Relaxed structures from a DFT study of these cases:
- an O vacancy near the interface of amorphous Al2O3 on amorphous In3GaZn2O8
- an O vacancy with 2 N in place of 2 O beside it near the interface of amorphous Al2O3 on amorphous In3GaZn2O8

They can include metastable forms and reference structures, such as a clean host or a free molecule. Learned potentials proposed many of the starting structures, and made any amorphous part.

A periodic cell (Al52Ga10In30N2O155Zn20), relaxed in r2SCAN:
269
Lattice="11 0 0 0 11 0 0 0 26.1985" pbc="T T T"
O 0.358 10.12 0.204
In 8.285 3.491 0.332
O 7.53 9.439 0.263
In 2.528 3.765 0.618
O 5.561 7.101 0.607
Zn 3.558 0.382 0.78
Zn 6.912 0.2 0.852
O 9.251 5.173 0.984
Ga 5.732 5.218 1.067
In 3.491 7.449 1.113
In 9.398 9.144 1.124
O 5.953 3.171 1.171
O 1.348 7.771 1.188
O 3.85 5.212 1.43
In 0.104 6.065 1.433
Zn 0.031 2.486 1.594
O 9.165 2.253 1.716
O 3.283 9.708 1.728
O 3.296 2.077 1.905
Zn 1.346 9.755 1.953
O 1.031 4.018 2.273
O 9.448 7.49 2.416
O 5.851 0.112 2.47
O 0.863 0.842 2.554
O 8.838 10.557 2.576
Zn 8.465 5.719 2.686
In 5.311 2.128 2.835
O 6.535 5.631 2.765
O 3.987 7.294 3.164
Ga 2.344 1.58 3.45
Zn 4.14 5.218 3.424
Ga 10.324 0.152 3.495
Zn 8.861 2.775 3.529
In 4.33 9.519 3.535
O 0.602 6.555 3.618
O 0.229 9.487 3.602
O 7.15 2.006 3.947
O 9.451 4.546 4.021
Ga 10.202 7.756 4.119
O 4.713 3.564 4.243
In 7.292 10.742 4.182
O 3.624 0.466 4.254
In 0.663 4.482 4.319
Zn 2.354 7.169 4.289
O 6.17 8.973 4.256
O 10.001 1.538 4.599
In 6.442 6.929 4.571
O 2.678 5.338 4.835
O 1.795 2.629 4.851
O 8.555 7.188 5.016
O 2.996 8.794 5.174
Zn 1.204 9.526 5.321
In 6.356 2.938 5.649
O 8.871 10.212 5.591
O 6.875 5.049 5.682
O 10.885 8.152 5.87
Zn 4.369 0.55 6.041
O 6.434 0.571 6.04
In 3.194 3.892 6.149
In 8.988 5.034 6.076
O 0.139 4.895 6.312
O 5.184 6.989 6.288
Zn 1.233 1.593 6.441
In 9.114 1.086 6.502
O 4.573 2.404 6.642
O 8.144 3.02 6.795
In 8.91 8.474 6.846
O 1.328 10.693 6.803
Zn 0.426 6.635 7.036
In 3.941 8.372 7.087
Zn 5.894 5.531 7.313
O 10.655 2.021 7.354
O 9.391 6.51 7.616
O 4.354 10.4 7.634
O 2.163 2.841 7.692
O 1.858 7.832 7.792
O 7.174 8.856 7.954
O 4.21 4.731 8.076
In 6.494 10.894 8.068
Ga 0.981 9.541 8.157
O 8.417 0.679 8.528
In 4.011 2.591 8.71
O 10.235 9.206 8.675
In 7.866 2.896 8.938
O 6.88 4.911 8.917
O 5.988 1.852 9.009
In 0.355 3.005 8.967
Zn 8.71 5.706 9.231
O 4.382 8.139 9.254
O 9.58 4.009 9.577
Zn 2.376 7.607 9.714
O 1.876 9.698 9.785
In 6.581 8.261 9.855
In 3.994 10.204 9.883
In 4.91 5.211 10.01
O 3.298 1.169 10.082
O 10.977 1.332 10.221
O 6.099 10.302 10.205
O 1.827 3.68 10.299
O 8.538 7.359 10.331
Ga 10.169 8.238 10.265
In 9.26 0.309 10.42
O 0.532 7.039 10.424
Zn 1.532 0.418 10.684
O 4.592 3.343 10.85
Zn 5.988 1.731 10.991
O 8.011 1.937 10.998
O 3.166 6.284 10.956
O 6.026 6.577 11.05
In 1.244 5.342 11.346
Ga 2.954 2.752 11.545
O 10.011 9.624 11.552
O 3.643 9.534 12.042
Zn 7.928 6.596 12.052
In 4.463 7.537 12.119
O 2.049 1.342 12.347
In 9.074 3.054 12.454
O 7.869 4.789 12.527
O 10.86 4.282 12.588
O 6.194 8.599 12.587
O 5.335 1.242 12.723
O 2.577 4.163 12.887
Zn 5.513 10.368 12.906
O 9.993 1.228 13.206
O 8.704 7.734 13.395
Ga 9.97 9.025 13.365
Ga 0.772 1.168 13.622
In 2.409 9.175 13.666
Al 1.065 4.034 13.827
O 0.583 8.07 13.783
O 3.519 7.243 13.956
O 5.421 4.047 14.051
Al 7.168 4.514 14.121
Zn 3.808 5.134 14.088
Ga 5.935 2.216 14.16
N 7.787 2.712 14.319
In 6.952 8.181 14.504
O 1.258 10.687 14.535
O 0.924 2.605 14.749
O 6.323 10.224 14.725
O 1.228 5.351 14.902
O 9.461 9.979 14.892
In 8.989 1.166 15.2
N 7.219 5.959 15.236
Al 0.659 6.975 15.207
O 3.093 9.329 15.671
O 5.245 1.599 15.842
O 3.947 5.765 15.996
O 10.113 7.256 15.988
Al 3.61 7.623 16.026
O 5.489 7.719 16.071
Al 6.068 0.033 16.238
Al 1.801 10.423 16.27
O 2.855 3.469 16.379
Al 5.699 5.845 16.397
Al 8.54 6.488 16.408
O 1.888 7.08 16.448
Al 9.733 9.014 16.354
Al 1.156 2.577 16.558
Al 2.208 5.175 16.596
O 10.29 2.035 16.692
O 7.746 0.337 16.799
O 8.082 8.315 16.758
O 1.977 1.048 16.874
Al 4.438 2.856 16.903
O 0.27 9.684 16.991
O 0.493 4.211 17.181
O 5.68 4.156 17.192
O 8.802 5.057 17.416
O 5.43 9.898 17.45
Al 9.739 3.522 17.506
Al 6.429 8.319 17.535
O 7.98 2.805 17.908
O 6.659 6.394 17.952
O 3.876 7.759 17.976
Al 7.206 4.369 18.105
O 2.547 10.202 18.232
Al 7.863 1.143 18.372
O 4.178 1.956 18.402
O 2.447 5.286 18.396
Al 4.062 9.415 18.446
Al 2.498 1.083 18.701
Al 0.794 9.578 18.722
O 1.36 2.499 18.832
Al 2.646 6.926 18.926
Al 1.058 4.335 19.067
O 6.443 0.551 19.249
O 1.28 7.968 19.238
O 10.098 3.434 19.302
O 6.752 8.533 19.283
O 10.098 9.048 19.311
O 9.284 0.814 19.39
O 10.966 5.699 19.514
O 0.741 0.154 19.619
Al 10.833 1.799 19.594
Al 7.162 6.793 19.702
Al 5.023 1.513 19.939
O 7.445 4.721 19.866
Al 10.622 7.4 19.959
Al 9.372 5.001 20.062
O 8.867 6.782 20.057
O 4.491 9.362 20.213
Al 9.438 10.304 20.316
O 3.33 0.848 20.388
Al 6.339 9.973 20.369
O 3.393 6.754 20.53
O 5.844 2.826 20.932
O 1.814 4.267 20.877
O 5.879 6.379 20.87
O 7.936 10.165 21.139
O 0.385 1.874 21.326
Al 6.056 4.631 21.306
Al 4.767 7.746 21.308
Al 0.897 0.163 21.515
O 5.512 0.352 21.454
Al 3.744 10.478 21.535
Al 2.902 5.468 21.611
O 2.038 9.816 21.596
O 0.093 7.402 21.676
O 9.72 4.661 21.767
O 10.366 10.366 21.794
O 6.13 8.741 22
Al 1.356 3.071 22.092
O 4.318 4.55 22.192
Al 6.389 1.703 22.265
Al 1.668 8.129 22.42
Al 0.115 5.74 22.59
O 3.589 8.251 22.602
O 8.085 2.13 22.695
Al 7.531 9.47 22.709
O 7.114 4.764 22.815
O 1.891 6.29 22.79
Al 8.669 3.856 22.931
O 2.752 2.37 22.98
O 0.667 4.046 23.324
O 3.92 10.875 23.359
O 0.965 0.401 23.483
Al 4.097 3.389 23.52
O 8.969 8.829 23.52
Al 10.43 9.955 23.492
O 5.543 2.361 23.689
O 7.008 10.955 23.671
Al 2.601 0.86 23.917
O 0.73 8.776 23.896
O 10.109 5.922 24.031
O 4.989 6.385 24.062
Al 8.321 1.208 24.249
Al 6.529 5.696 24.238
Al 4.11 7.842 24.221
Al 5.352 10.729 24.403
Al 9.278 7.344 24.516
O 9.764 0.269 24.598
O 9.251 3.471 24.565
O 7.557 7.036 24.848
O 5.356 9.024 24.834
Al 10.946 4.084 24.921
O 3.975 3.385 25.294
Al 0.452 0.701 25.377
O 2.798 8.023 25.363
O 2.28 0.762 25.6
Al 5.646 2.575 25.616
O 6.549 4.535 25.57
O 7.41 1.737 25.671
Al 1.008 8.431 25.664
O 5.141 0.736 25.848
O 0.326 2.448 25.823
Al 6.541 8.15 25.833
O 10.239 7.829 25.896
O 1.033 5.03 25.979

A periodic cell (Al52Ga10In30N2O155Zn20, charge +3, net moment 1 μB), relaxed in r2SCAN:
269
Lattice="11 0 0 0 11 0 0 0 26.1985" pbc="T T T"
In 8.203 3.515 0.22
O 0.362 10.109 0.218
O 7.54 9.415 0.272
In 2.572 3.784 0.604
O 5.58 7.121 0.622
Zn 6.828 0.127 0.813
Zn 3.52 0.376 0.768
Ga 5.74 5.248 1.05
O 5.975 3.154 1.121
O 9.311 5.011 1.149
In 3.521 7.479 1.121
In 9.42 9.164 1.103
O 1.371 7.77 1.206
O 3.87 5.224 1.434
In 0.168 6.063 1.477
Zn 0.144 2.495 1.576
O 3.283 9.714 1.745
O 9.239 2.57 1.774
O 3.303 2.084 1.901
Zn 1.346 9.735 1.956
O 1.076 4.046 2.312
O 9.455 7.485 2.411
O 5.843 0.12 2.478
O 8.88 10.687 2.5
O 0.864 0.875 2.57
In 5.335 2.149 2.8
O 6.545 5.617 2.764
Zn 8.464 5.749 2.769
O 4.003 7.298 3.195
Zn 4.12 5.201 3.418
Ga 10.352 0.149 3.514
Ga 2.361 1.608 3.459
Zn 8.886 2.817 3.642
O 0.226 9.487 3.617
In 4.308 9.533 3.56
O 0.603 6.576 3.659
O 7.185 2.018 3.93
O 9.476 4.577 4.076
Ga 10.191 7.77 4.133
In 7.278 10.742 4.128
O 4.717 3.547 4.225
O 3.596 0.466 4.27
Zn 2.366 7.186 4.309
O 6.153 8.984 4.271
In 0.681 4.509 4.355
O 10.059 1.546 4.633
In 6.385 6.928 4.551
O 1.795 2.643 4.878
O 2.687 5.349 4.854
O 8.525 7.172 5.016
O 2.959 8.82 5.213
Zn 1.174 9.529 5.371
O 8.858 10.173 5.509
In 6.347 2.935 5.634
O 6.855 5.033 5.698
O 10.838 8.155 5.903
Zn 4.364 0.576 6.032
O 6.444 0.593 6.015
In 8.972 5.087 6.091
In 3.192 3.918 6.179
O 5.175 6.991 6.295
In 9.082 1.034 6.437
Zn 1.156 1.66 6.441
O 0.144 4.892 6.37
O 4.555 2.423 6.645
O 8.218 3.025 6.748
O 1.014 10.776 6.811
In 8.857 8.465 6.852
Zn 0.418 6.651 7.072
In 3.941 8.368 7.114
Zn 5.874 5.536 7.325
O 10.565 2.2 7.381
O 4.308 10.406 7.607
O 2.111 2.819 7.701
O 9.384 6.511 7.655
O 1.829 7.892 7.801
O 7.186 8.842 8.049
In 6.442 10.854 8.033
O 4.189 4.739 8.082
Ga 0.931 9.574 8.188
O 8.394 0.654 8.38
In 4.005 2.607 8.725
O 10.179 9.263 8.752
O 5.977 1.823 8.935
In 7.828 2.851 8.872
O 6.877 4.861 8.893
In 0.432 3.151 9.077
Zn 8.665 5.678 9.242
O 4.397 8.159 9.284
O 9.521 3.944 9.693
Zn 2.386 7.621 9.719
O 1.849 9.734 9.793
In 3.973 10.211 9.896
In 4.903 5.198 10.04
In 6.617 8.3 10.019
O 3.278 1.178 10.066
O 10.945 1.346 10.084
In 9.289 0.155 10.18
O 6.081 10.37 10.188
O 2.002 3.834 10.255
Ga 10.178 8.185 10.297
O 0.558 7.014 10.402
O 8.557 7.294 10.375
Zn 1.504 0.465 10.67
O 4.652 3.301 10.823
Zn 6.002 1.618 10.925
O 8.024 1.768 10.878
O 3.218 6.333 10.979
O 6.081 6.492 11.116
Ga 2.989 2.769 11.54
In 1.346 5.453 11.521
O 9.969 9.635 11.501
In 9.313 3.01 11.924
O 3.686 9.547 12.044
Zn 7.997 6.446 12.083
In 4.51 7.543 12.14
O 0.147 3.789 12.186
O 2.004 1.365 12.31
O 6.271 8.642 12.454
O 8.086 4.596 12.57
O 5.331 1.234 12.686
O 2.703 4.09 12.94
Zn 5.53 10.367 12.881
O 9.937 1.331 13.241
Ga 9.921 9.079 13.307
O 8.713 7.714 13.352
Ga 0.741 1.234 13.622
In 2.419 9.283 13.642
Al 1.066 3.975 13.665
O 0.58 8.289 13.692
O 0.75 5.642 13.823
O 5.491 4.027 13.958
O 3.591 7.221 13.952
Al 7.234 4.455 14.102
Zn 3.888 5.115 14.09
Ga 5.809 2.186 14.154
In 6.957 8.16 14.452
N 7.67 2.625 14.56
O 1.305 10.799 14.553
O 6.294 10.178 14.696
O 0.943 2.685 14.754
Al 0.597 6.959 14.9
O 9.447 9.985 14.864
In 9.062 1.111 15.24
N 7.258 5.926 15.174
O 3.012 9.237 15.658
O 5.211 1.55 15.833
O 10.149 7.253 15.86
Al 3.603 7.538 15.922
O 4.023 5.701 16.002
O 5.516 7.684 16.039
O 1.864 6.747 16.086
Al 6.075 10.992 16.22
Al 8.606 6.469 16.319
Al 9.771 8.981 16.299
Al 1.811 10.427 16.275
O 2.911 3.455 16.367
Al 5.761 5.823 16.384
Al 1.202 2.579 16.551
O 10.345 2.04 16.686
Al 2.336 5.115 16.729
O 8.123 8.274 16.709
O 7.745 0.321 16.783
O 2.013 1.052 16.872
Al 4.481 2.824 16.922
O 0.277 9.673 16.965
O 0.575 4.257 17.077
O 5.744 4.109 17.152
O 8.838 5.056 17.353
O 5.438 9.848 17.418
Al 9.789 3.54 17.468
Al 6.479 8.293 17.497
O 8.037 2.796 17.864
O 6.674 6.364 17.933
O 3.768 7.715 17.886
Al 7.255 4.356 18.082
O 2.558 10.185 18.2
Al 7.872 1.139 18.355
O 4.191 1.951 18.415
Al 4.056 9.358 18.393
O 2.481 5.278 18.474
Al 2.507 1.069 18.699
Al 0.798 9.57 18.699
O 1.381 2.518 18.797
Al 2.66 6.922 18.996
Al 1.06 4.33 19.11
O 6.448 0.538 19.224
O 1.279 7.951 19.198
O 6.772 8.512 19.248
O 10.151 3.454 19.26
O 10.113 9.048 19.303
O 9.297 0.818 19.369
O 10.973 5.703 19.5
O 0.769 0.164 19.574
Al 10.849 1.797 19.557
Al 7.177 6.778 19.684
O 7.481 4.695 19.845
Al 5.029 1.486 19.941
Al 10.626 7.401 19.953
Al 9.388 5.001 20.067
O 8.876 6.777 20.068
O 4.497 9.32 20.172
Al 6.343 9.952 20.331
Al 9.435 10.304 20.294
O 3.33 0.822 20.384
O 3.405 6.749 20.57
O 5.89 6.35 20.843
O 5.863 2.8 20.931
O 1.805 4.274 20.9
O 7.935 10.158 21.115
O 0.398 1.869 21.293
Al 6.071 4.606 21.286
Al 4.792 7.725 21.314
O 5.517 0.319 21.44
Al 0.91 0.156 21.467
Al 3.743 10.433 21.514
Al 2.918 5.452 21.643
O 2.028 9.795 21.574
O 0.126 7.381 21.665
O 9.74 4.64 21.768
O 10.375 10.371 21.763
O 6.149 8.71 21.982
Al 1.356 3.053 22.093
O 4.337 4.526 22.192
Al 6.401 1.67 22.252
Al 1.68 8.119 22.417
Al 0.146 5.727 22.588
O 3.604 8.272 22.594
O 8.094 2.097 22.72
Al 7.551 9.44 22.676
O 7.122 4.741 22.8
O 1.918 6.286 22.82
Al 8.674 3.828 22.913
O 2.756 2.35 22.971
O 0.684 4.027 23.334
O 3.908 10.857 23.344
O 0.95 0.386 23.474
Al 4.11 3.355 23.501
O 8.997 8.826 23.494
Al 10.458 9.959 23.458
O 5.55 2.314 23.693
O 7.005 10.908 23.662
Al 2.589 0.839 23.897
O 0.734 8.764 23.899
O 10.167 5.931 24.044
O 5.004 6.393 24.042
Al 8.298 1.12 24.238
Al 6.548 5.715 24.193
Al 4.106 7.837 24.212
Al 5.338 10.696 24.368
Al 9.316 7.354 24.489
O 9.762 0.233 24.602
O 9.244 3.542 24.57
O 7.589 7.039 24.827
O 5.355 9.008 24.836
Al 10.95 4.098 24.914
O 3.991 3.364 25.284
Al 0.439 0.69 25.36
O 2.805 8.014 25.373
O 2.266 0.775 25.587
Al 5.613 2.498 25.599
O 6.562 4.61 25.575
O 7.426 1.693 25.676
Al 1.017 8.411 25.66
O 5.133 0.688 25.842
O 0.267 2.428 25.827
Al 6.556 8.136 25.808
O 10.248 7.794 25.918
O 1.03 5.008 26.012

A periodic cell (Al52Ga10In30N2O155Zn20, charge +4), relaxed in r2SCAN:
269
Lattice="11 0 0 0 11 0 0 0 26.1985" pbc="T T T"
O 0.372 10.119 0.205
In 8.284 3.493 0.302
O 7.541 9.436 0.268
In 2.562 3.769 0.6
O 5.585 7.097 0.6
Zn 6.867 0.172 0.831
Zn 3.546 0.388 0.764
O 9.275 5.149 1.01
Ga 5.743 5.218 1.043
In 3.522 7.465 1.102
In 9.414 9.169 1.105
O 5.978 3.172 1.162
O 1.378 7.775 1.194
O 3.866 5.219 1.425
In 0.115 6.095 1.421
Zn 0.061 2.509 1.57
O 9.193 2.301 1.742
O 3.289 9.718 1.727
O 3.306 2.089 1.907
Zn 1.352 9.745 1.949
O 1.039 4.032 2.281
O 9.426 7.519 2.423
O 5.85 0.116 2.492
O 0.858 0.868 2.541
O 8.851 10.599 2.57
Zn 8.457 5.751 2.667
In 5.324 2.141 2.816
O 6.533 5.622 2.772
O 4.008 7.303 3.175
Ga 2.336 1.594 3.439
Zn 4.133 5.217 3.397
Ga 10.342 0.175 3.48
Zn 8.878 2.793 3.545
In 4.32 9.541 3.537
O 0.58 6.583 3.631
O 0.228 9.502 3.61
O 7.18 2.026 3.942
O 9.435 4.561 4.022
Ga 10.182 7.785 4.12
O 4.717 3.564 4.247
Zn 2.346 7.186 4.25
In 7.281 10.738 4.155
O 3.574 0.461 4.26
In 0.651 4.512 4.309
O 6.14 8.982 4.309
In 6.403 6.929 4.531
O 10.056 1.556 4.625
O 2.666 5.35 4.802
O 1.783 2.636 4.863
O 8.525 7.18 5.033
O 2.964 8.795 5.187
Zn 1.188 9.54 5.33
In 6.352 2.92 5.649
O 8.83 10.218 5.588
O 6.842 5.049 5.719
O 10.835 8.183 5.896
Zn 4.319 0.569 6.027
O 6.376 0.589 5.997
In 3.213 3.9 6.082
In 8.964 5.088 6.054
O 0.11 4.917 6.311
O 5.156 6.972 6.28
In 9.141 1.087 6.468
Zn 1.167 1.672 6.451
O 4.545 2.422 6.654
O 8.186 3.026 6.765
In 8.852 8.473 6.84
O 1.186 10.752 6.789
Zn 0.413 6.655 7.032
In 3.905 8.356 7.09
Zn 5.846 5.537 7.315
O 10.654 2.001 7.502
O 4.29 10.394 7.608
O 2.106 2.92 7.66
O 9.38 6.516 7.653
O 1.81 7.877 7.81
O 7.161 8.849 8.013
In 6.42 10.866 8.012
O 4.182 4.782 8.079
Ga 0.93 9.573 8.159
O 8.353 0.668 8.398
In 3.966 2.637 8.711
O 10.175 9.297 8.757
O 5.931 1.826 8.945
In 7.793 2.846 8.872
O 6.837 4.892 8.885
In 0.383 3.092 9.078
Zn 8.661 5.674 9.225
O 4.363 8.143 9.262
O 9.479 3.941 9.687
Zn 2.367 7.617 9.725
O 1.811 9.758 9.791
In 3.928 10.229 9.848
In 6.573 8.294 9.94
O 3.208 1.201 10.042
In 4.871 5.231 10.049
In 9.25 0.149 10.186
O 6.03 10.344 10.189
O 1.946 3.799 10.259
Ga 10.162 8.181 10.273
O 10.828 1.438 10.368
O 0.549 7.026 10.436
O 8.529 7.302 10.362
Zn 1.433 0.472 10.677
O 4.614 3.324 10.8
Zn 5.967 1.697 10.939
O 7.965 1.767 10.902
O 3.208 6.341 11.006
O 6.061 6.542 11.121
Ga 2.966 2.739 11.533
In 1.336 5.432 11.515
O 9.904 9.59 11.522
In 9.335 2.97 11.885
O 3.658 9.55 12.031
Zn 7.939 6.484 12.063
O 0.107 3.842 12.241
In 4.512 7.567 12.167
O 2.007 1.329 12.334
O 8.092 4.628 12.508
O 6.245 8.697 12.534
O 5.254 1.297 12.686
Zn 5.444 10.428 12.794
O 2.694 4.067 12.927
O 9.925 1.314 13.288
Ga 9.906 9.016 13.306
O 8.652 7.649 13.454
Ga 0.739 1.22 13.639
In 2.389 9.281 13.628
Al 1.072 3.963 13.689
O 0.557 8.262 13.721
O 5.493 4.034 13.905
O 0.815 5.622 13.916
Al 7.251 4.376 14.006
O 3.558 7.212 13.951
Zn 3.876 5.101 14.063
Ga 5.791 2.179 14.187
N 7.67 2.622 14.518
In 7.055 8.521 14.482
O 1.273 10.77 14.57
O 6.264 10.417 14.666
O 0.959 2.663 14.769
O 9.354 9.922 14.856
Al 0.624 6.952 14.95
In 9.049 1.125 15.253
N 7.343 5.63 15.346
O 3.049 9.238 15.632
O 5.199 1.604 15.887
O 10.179 7.24 15.918
Al 3.621 7.525 15.873
O 5.655 7.622 15.911
O 4.044 5.696 15.985
O 1.894 6.776 16.137
Al 6.069 0.065 16.272
Al 9.798 8.977 16.309
Al 1.841 10.418 16.276
O 2.906 3.461 16.38
Al 5.758 5.758 16.435
Al 8.65 6.465 16.387
Al 1.211 2.568 16.568
O 10.349 2.033 16.694
Al 2.331 5.117 16.73
O 8.13 8.255 16.686
O 7.763 0.312 16.799
O 2.03 1.041 16.88
Al 4.45 2.835 16.982
O 0.295 9.674 16.959
O 0.575 4.258 17.084
O 5.705 4.107 17.267
O 8.856 5.056 17.426
O 5.459 9.8 17.359
Al 9.808 3.529 17.486
Al 6.491 8.255 17.494
O 3.858 7.697 17.849
O 8.045 2.783 17.861
O 6.676 6.377 17.939
Al 7.258 4.327 18.126
O 2.585 10.159 18.185
Al 7.887 1.126 18.375
O 4.175 1.929 18.446
Al 4.091 9.349 18.386
O 2.505 5.272 18.471
Al 2.501 1.046 18.723
Al 0.827 9.564 18.696
O 1.385 2.513 18.785
Al 2.712 6.921 18.966
Al 1.09 4.319 19.118
O 6.437 0.52 19.199
O 1.31 7.934 19.167
O 6.798 8.514 19.237
O 10.155 3.442 19.274
O 10.142 9.043 19.295
O 9.316 0.804 19.375
O 10.995 5.689 19.507
O 0.803 0.162 19.564
Al 10.862 1.788 19.568
Al 7.193 6.783 19.7
O 7.499 4.692 19.865
Al 10.652 7.395 19.928
Al 5.028 1.473 19.966
O 8.902 6.775 20.043
Al 9.399 4.991 20.075
O 4.516 9.312 20.16
Al 6.358 9.94 20.341
Al 9.454 10.289 20.301
O 3.326 0.805 20.41
O 3.432 6.746 20.552
O 5.909 6.346 20.848
O 5.876 2.791 20.932
O 1.821 4.261 20.891
O 7.952 10.157 21.116
O 0.417 1.863 21.293
Al 6.078 4.598 21.307
Al 4.813 7.715 21.322
O 5.532 0.311 21.431
Al 0.938 0.152 21.483
Al 3.76 10.413 21.53
Al 2.937 5.445 21.618
O 0.141 7.374 21.649
O 2.042 9.775 21.561
O 9.748 4.649 21.775
O 10.403 10.354 21.759
O 6.169 8.716 21.968
Al 1.37 3.047 22.101
O 4.345 4.524 22.187
Al 6.417 1.658 22.267
Al 1.701 8.137 22.424
Al 0.142 5.713 22.592
O 3.624 8.275 22.591
O 8.11 2.106 22.702
Al 7.559 9.457 22.69
O 7.134 4.746 22.805
O 1.915 6.292 22.777
Al 8.679 3.829 22.923
O 2.77 2.356 22.974
O 0.698 4.038 23.331
O 3.93 10.857 23.351
O 0.981 0.383 23.461
Al 4.123 3.36 23.511
O 9.003 8.824 23.501
Al 10.462 9.962 23.465
O 5.561 2.323 23.688
O 7.018 10.941 23.651
Al 2.614 0.847 23.901
O 0.744 8.764 23.887
O 10.173 5.929 24.048
O 5.021 6.398 24.02
Al 8.326 1.171 24.246
Al 6.555 5.696 24.218
Al 4.137 7.85 24.214
Al 5.361 10.724 24.393
Al 9.312 7.347 24.51
O 9.783 0.256 24.589
O 9.259 3.508 24.568
O 7.591 7.029 24.84
O 5.381 9.021 24.831
Al 10.947 4.114 24.912
O 4.002 3.38 25.288
Al 0.454 0.699 25.365
O 2.817 8.019 25.354
O 2.279 0.789 25.588
Al 5.662 2.561 25.605
O 6.562 4.541 25.561
O 7.431 1.723 25.673
Al 1.029 8.429 25.656
O 0.304 2.447 25.825
Al 6.569 8.141 25.819
O 5.153 0.722 25.854
O 10.263 7.815 25.913
O 1.049 5.021 25.994
